Relaxed crystal structures

Zn(NO3)2 (Pa-3), relaxed in r2SCAN+rVV10:
{"group": "Pa-3", "cell": {"a": 7.432}, "sites": [["Zn", "4a", 0, 0, 0], ["N", "8c", 0.3227, 0.3227, 0.3227], ["O", "24d", 0.3149, 0.4449, 0.2077]]}

HgZnCl4 (I-4), relaxed in r2SCAN+rVV10:
{"group": "I-4", "cell": {"a": 5.389, "c": 10.839}, "sites": [["Zn", "2a", 0, 0, 0], ["Hg", "2c", 0, 0.5, 0.25], ["Cl", "8g", 0.2665, 0.2247, 0.1174]]}

Zn(NO3)2 (R-3), relaxed in r2SCAN+rVV10:
{"group": "R-3", "cell": {"a": 10.369, "c": 12.723}, "sites": [["Zn", "3a", 0, 0, 0], ["Zn", "9e", 0.5, 0, 0], ["N", "6c", 0, 0, 0.3352], ["N", "18f", 0.6218, 0.5628, 0.2153], ["O", "18f", 0.1256, 0.1143, 0.3353], ["O", "18f", 0.5946, 0.431, 0.2172], ["O", "18f", 0.5722, 0.6064, 0.142], ["O", "18f", 0.6986, 0.6519, 0.2858]]}

HgZn2Cl6 (C2), relaxed in r2SCAN+rVV10:
{"group": "C2", "cell": {"a": 7.563, "b": 10.606, "c": 12.03, "beta": 108.08}, "sites": [["Zn", "2a", 0, 0, 0], ["Zn", "4c", 0.6648, 0.0028, 0.3412], ["Zn", "2b", 0, 0.7553, 0.5], ["Hg", "4c", 0.8357, 0.2537, 0.1657], ["Cl", "4c", 0.107, 0.116, 0.1651], ["Cl", "4c", 0.2351, 0.878, 0.9798], ["Cl", "4c", 0.5694, 0.1121, 0.1712], ["Cl", "4c", 0.4217, 0.8823, 0.3495], ["Cl", "4c", 0.7475, 0.1339, 0.4985], ["Cl", "4c", 0.912, 0.8807, 0.3387]]}

Hg3Zn7Cl20 (C2), relaxed in r2SCAN+rVV10:
{"group": "C2", "cell": {"a": 7.548, "b": 10.532, "c": 19.443, "beta": 100.67}, "sites": [["Zn", "2a", 0, 0, 0], ["Zn", "4c", 0.7965, 0.2497, 0.0979], ["Zn", "4c", 0.5977, -0.0028, 0.192], ["Zn", "4c", 0.1948, -0.005, 0.3978], ["Hg", "4c", 0.3936, 0.2503, 0.2958], ["Hg", "2b", 0, 0.2533, 0.5], ["Cl", "4c", 0.043, 0.126, 0.0968], ["Cl", "4c", 0.2491, 0.8776, 0.0018], ["Cl", "4c", 0.547, 0.1286, 0.0976], ["Cl", "4c", 0.3508, 0.874, 0.1951], ["Cl", "4c", 0.6605, 0.1057, 0.2939], ["Cl", "4c", 0.8409, 0.8751, 0.1846], ["Cl", "4c", 0.1237, 0.109, 0.2981], ["Cl", "4c", 0.9528, 0.8724, 0.4079], ["Cl", "4c", 0.2685, 0.1089, 0.4972], ["Cl", "4c", 0.4352, 0.8708, 0.3868]]}

Zn(NO3)2 (R3), relaxed in r2SCAN+rVV10:
{"group": "R3", "cell": {"a": 10.427, "c": 12.668}, "sites": [["Zn", "3a", 0, 0, 0], ["Zn", "9b", 0.5157, 0.0019, 0.007], ["N", "3a", 0, 0, 0.3347], ["N", "3a", 0, 0, 0.675], ["N", "9b", 0.6137, 0.5681, 0.2212], ["N", "9b", 0.3965, 0.4645, 0.7802], ["O", "9b", 0.1273, 0.1104, 0.3346], ["O", "9b", 0.0177, 0.8902, 0.6752], ["O", "9b", 0.6239, 0.4541, 0.215], ["O", "9b", 0.5504, 0.5976, 0.1488], ["O", "9b", 0.6665, 0.6525, 0.2985], ["O", "9b", 0.4321, 0.5981, 0.7846], ["O", "9b", 0.4255, 0.4046, 0.8547], ["O", "9b", 0.3313, 0.3896, 0.7008]]}
